Relaxed crystal structures

La5Ni2As (P4/mmm), relaxed in r2SCAN:
{"group": "P4/mmm", "cell": {"a": 3.962, "c": 14.934}, "sites": [["La", "1a", 0, 0, 0], ["La", "2g", 0, 0, 0.3942], ["La", "2h", 0.5, 0.5, 0.1924], ["Ni", "2g", 0, 0, 0.2004], ["As", "1d", 0.5, 0.5, 0.5]]}

La5Ni2As (I4/mcm), relaxed in r2SCAN:
{"group": "I4/mcm", "cell": {"a": 8.076, "c": 13.015}, "sites": [["La", "4c", 0, 0, 0], ["La", "16l", 0.1597, 0.6597, 0.1406], ["Ni", "8h", 0.3757, 0.8757, 0], ["As", "4a", 0, 0, 0.25]]}

La5Ni2As (P21/c), relaxed in r2SCAN:
{"group": "P2_1/c", "cell": {"a": 8.672, "b": 8.186, "c": 12.315, "beta": 84.39}, "sites": [["As", "4e", 0.5035, 0.0614, 0.1693], ["Ni", "4e", -0.0165, 0.0248, 0.1755], ["Ni", "4e", 0.2511, 0.4288, 0.9922], ["La", "4e", 0.9514, 0.1628, 0.4155], ["La", "4e", 0.2069, 0.0439, 1.0271], ["La", "4e", 0.5149, 0.1951, 0.4317], ["La", "4e", 0.2359, 0.3401, 0.2306], ["La", "4e", 0.7543, 0.3407, 0.1926]]}

La5Cu2As (P21/c), no spin, relaxed in r2SCAN:
{"group": "P2_1/c", "cell": {"a": 8.827, "b": 8.312, "c": 12.325, "beta": 84.74}, "sites": [["As", "4e", 0.5072, 0.0627, 0.1694], ["Cu", "4e", -0.0185, 0.0609, 0.1783], ["Cu", "4e", 0.248, 0.4083, 0.9871], ["La", "4e", 0.9465, 0.1748, 0.4135], ["La", "4e", 0.2236, 0.0367, 1.0177], ["La", "4e", 0.5421, 0.1977, 0.4264], ["La", "4e", 0.2574, 0.3297, 0.2254], ["La", "4e", 0.7508, 0.3473, 0.1927]]}

La5Ni2As (P212121), relaxed in r2SCAN:
{"group": "P2_12_12_1", "cell": {"a": 12.561, "b": 8.608, "c": 8.094}, "sites": [["As", "4a", 0.1746, 0.493, 0.3071], ["Ni", "4a", 0.1639, -0.0175, 0.2729], ["Ni", "4a", 0.9932, 0.233, 0.6954], ["La", "4a", 0.4416, 0.9916, 0.4271], ["La", "4a", 0.417, 0.5381, 0.4293], ["La", "4a", 0.028, 0.2019, 0.3], ["La", "4a", 0.2362, 0.2193, 0.5959], ["La", "4a", 0.1969, 0.7637, 0.5821]]}

La2Ni (Pnma), no spin, relaxed in r2SCAN:
{"group": "Pnma", "cell": {"a": 7.067, "b": 5.266, "c": 8.687}, "sites": [["Ni", "4c", 0.2461, 0.25, 0.0647], ["La", "4c", 0.1315, 0.25, 0.3928], ["La", "4c", 0.0085, 0.25, 0.8398]]}

La5Ni2As (P21/m), relaxed in r2SCAN:
{"group": "P2_1/m", "cell": {"a": 7.422, "b": 4.677, "c": 63.557, "beta": 93.73}, "sites": [["La", "2e", 0.6474, 0.25, 0.0138], ["La", "2e", 1.0072, 0.75, 0.0229], ["La", "2e", 0.5202, 0.75, 0.0482], ["La", "2e", 0.1708, 0.25, 0.0577], ["La", "2e", 0.9052, 0.75, 0.0851], ["La", "2e", 0.5585, 0.25, 0.094], ["La", "2e", 0.0714, 0.25, 0.1198], ["La", "2e", 0.4283, 0.75, 0.1283], ["La", "2e", 0.7224, 0.25, 0.1555], ["La", "2e", 0.0899, 0.75, 0.166], ["La", "2e", 0.6068, 0.75, 0.1906], ["La", "2e", 0.248, 0.25, 0.2008], ["La", "2e", 1.0001, 0.75, 0.2306], ["La", "2e", 0.6485, 0.25, 0.2351], ["La", "2e", 0.1788, 0.25, 0.2687], ["La", "2e", 0.4845, 0.75, 0.2685], ["La", "2e", 0.7661, 0.25, 0.2938], ["La", "2e", 0.0951, 0.75, 0.314], ["La", "2e", 0.548, 0.75, 0.3246], ["La", "2e", 0.3562, 0.25, 0.363], ["La", "2e", 0.8797, 0.75, 0.3647], ["La", "2e", 0.7198, 0.25, 0.4175], ["La", "2e", 0.2243, 0.75, 0.4183], ["La", "2e", 0.0731, 0.25, 0.4725], ["La", "2e", 0.5749, 0.75, 0.4727], ["Ni", "2e", 0.2524, 0.25, 0.012], ["Ni", "2e", 0.779, 0.25, 0.059], ["Ni", "2e", 0.2991, 0.75, 0.0833], ["Ni", "2e", 0.8263, 0.75, 0.1306], ["Ni", "2e", 0.3317, 0.25, 0.1545], ["Ni", "2e", 0.8625, 0.25, 0.2012], ["Ni", "2e", 0.3864, 0.75, 0.2252], ["Ni", "2e", 0.9258, 0.75, 0.2731], ["Ni", "2e", 0.372, 0.25, 0.3068], ["Ni", "2e", 0.7945, 0.25, 0.3341], ["As", "2e", 0.0473, 0.25, 0.3903], ["As", "2e", 0.5369, 0.75, 0.3872], ["As", "2e", 0.3982, 0.25, 0.4447], ["As", "2e", 0.8939, 0.75, 0.4441], ["As", "2e", 0.7511, 0.25, 0.5002]]}

La5Ni2As (P21/c), relaxed in r2SCAN:
{"group": "P2_1/c", "cell": {"a": 9.019, "b": 11.733, "c": 8.241, "beta": 90.9}, "sites": [["As", "4e", 0.507, 0.3348, 0.0713], ["Ni", "4e", 1.0079, 0.3255, 0.0517], ["Ni", "4e", 0.2577, 0.5167, 0.4548], ["La", "4e", 0.018, 0.1075, 0.1532], ["La", "4e", 0.4828, 0.0696, 0.2001], ["La", "4e", 0.2471, 0.7921, 0.1504], ["La", "4e", 0.2608, 0.3023, 0.3447], ["La", "4e", 0.2018, 0.4925, 0.0146]]}

La5Ni2As (P21/m), no spin, relaxed in r2SCAN:
{"group": "P2_1/m", "cell": {"a": 8.133, "b": 12.875, "c": 8.236, "beta": 86.23}, "sites": [["La", "2e", 0.8239, 0.25, 0.7498], ["La", "2e", 0.2597, 0.25, 0.3194], ["La", "4f", 0.8938, 0.1033, 0.3936], ["La", "4f", 0.5828, 0.1143, 0.0783], ["La", "4f", 0.1121, 0.1112, 0.9486], ["La", "4f", 0.4444, 0.1106, 0.6166], ["Ni", "2e", 0.1291, 0.25, 0.6293], ["Ni", "2e", 0.3841, 0.25, 0.8849], ["Ni", "2e", 0.875, 0.25, 0.124], ["Ni", "2e", 0.6214, 0.25, 0.3768], ["As", "4f", 0.755, 0, 0.7459]]}

La5Ni2As (Pna21), relaxed in r2SCAN:
{"group": "Pna2_1", "cell": {"a": 12.288, "b": 8.192, "c": 8.667}, "sites": [["As", "4a", 0.1712, 0.0601, 0.51], ["Ni", "4a", 0.1728, 0.0315, 0.9897], ["Ni", "4a", 0.9938, 0.4415, 0.2571], ["La", "4a", 0.4217, 0.1692, 0.982], ["La", "4a", 0.4284, 0.1864, 0.5302], ["La", "4a", 0.0323, 0.0499, 0.2128], ["La", "4a", 0.236, 0.3471, 0.2795], ["La", "4a", 0.1949, 0.3337, 0.7693]]}

La5Ni2As (Cc), relaxed in r2SCAN:
{"group": "Cc", "cell": {"a": 14.119, "b": 8.969, "c": 6.975, "beta": 91.62}, "sites": [["La", "4a", 0, 0.0179, 0], ["La", "4a", 0.0073, 0.36, 0.2568], ["La", "4a", 0.1678, 0.2815, 0.731], ["La", "4a", 0.2768, 0.3717, 0.2212], ["La", "4a", 0.2856, 0.0181, 0.4581], ["Ni", "4a", 0.1425, 0.1097, 0.2254], ["Ni", "4a", 0.3449, 0.3038, 0.7101], ["As", "4a", 0.455, 0.1895, 0.2184]]}

La5Cu2As (P21/c), no spin, relaxed in r2SCAN:
{"group": "P2_1/c", "cell": {"a": 9.331, "b": 12.355, "c": 7.876, "beta": 90.34}, "sites": [["As", "4e", 0.5165, 0.3339, 0.0592], ["Cu", "4e", 0.9978, 0.3363, 0.0506], ["Cu", "4e", 0.2422, 0.5237, 0.4296], ["La", "4e", 0.0401, 0.1091, 0.165], ["La", "4e", 0.4719, 0.0641, 0.1884], ["La", "4e", 0.2469, 0.7921, 0.1659], ["La", "4e", 0.2849, 0.2912, 0.3396], ["La", "4e", 0.2345, 0.4957, 0.0491]]}

La5Ni2As (C2/c), relaxed in r2SCAN:
{"group": "C2/c", "cell": {"a": 22.691, "b": 6.56, "c": 15.341, "beta": 128.8}, "sites": [["La", "8f", 0.0345, 0.1171, 0.1675], ["La", "8f", 0.0757, 0.3812, 0.9804], ["La", "8f", 0.1349, 0.3859, 0.8027], ["La", "8f", 0.1741, 0.0876, 0.4701], ["La", "8f", 0.2385, 0.0962, 0.2715], ["Ni", "4e", 0, 0.4446, 0.25], ["Ni", "4e", 0, 0.8287, 0.25], ["Ni", "8f", 0.2236, 0.3397, 0.0535], ["As", "8f", 0.0996, 0.1785, 0.5829]]}

La5Ni2As (C2/m), no spin, relaxed in r2SCAN:
{"group": "C2/m", "cell": {"a": 177.537, "b": 4.288, "c": 6.108, "beta": 88.71}, "sites": [["La", "4i", 0.0069, 0, 0.2306], ["La", "4i", 0.5115, 0, 0.7128], ["La", "4i", 0.0258, 0, 0.0237], ["La", "4i", 0.5304, 0, 0.506], ["La", "4i", 0.5442, 0, 0.9673], ["La", "4i", 0.0487, 0, 0.4497], ["La", "4i", 0.5631, 0, 0.7605], ["La", "4i", 0.0677, 0, 0.2433], ["La", "4i", 0.0815, 0, 0.706], ["La", "4i", 0.586, 0, 0.1893], ["La", "4i", 0.1005, 0, 0.5011], ["La", "4i", 0.605, 0, -0.0159], ["La", "4i", 0.6188, 0, 0.4456], ["La", "4i", 0.1234, 0, 0.9291], ["La", "4i", 0.6376, 0, 0.2372], ["La", "4i", 0.1423, 0, 0.7227], ["La", "4i", 0.1559, 0, 0.209], ["La", "4i", 0.6608, 0, 0.7213], ["La", "4i", 0.1743, 0, 0.4085], ["La", "4i", 0.6809, 0, 0.8937], ["La", "4i", 0.1949, 0, 0.2913], ["La", "4i", 0.7063, 0, 0.7798], ["La", "4i", 0.2191, 0, 0.2705], ["La", "4i", 0.7313, 0, 0.7623], ["La", "4i", 0.2438, 0, 0.254], ["Ni", "4i", 0.5176, 0, 0.2342], ["Ni", "4i", 0.0197, 0, 0.5021], ["Ni", "4i", 0.0549, 0, 0.9711], ["Ni", "4i", 0.557, 0, 0.2389], ["Ni", "4i", 0.5922, 0, 0.7108], ["Ni", "4i", 0.0943, 0, 0.979], ["Ni", "4i", 0.1295, 0, 0.4522], ["Ni", "4i", 0.6316, 0, 0.7195], ["Ni", "4i", 0.6666, 0, 0.187], ["Ni", "4i", 0.169, 0, 0.9326], ["As", "4i", 0.193, 0, 0.787], ["As", "4i", 0.7063, 0, 0.2788], ["As", "4i", 0.2186, 0, 0.7708], ["As", "4i", 0.7313, 0, 0.2622], ["As", "4i", 0.2437, 0, 0.7541]]}
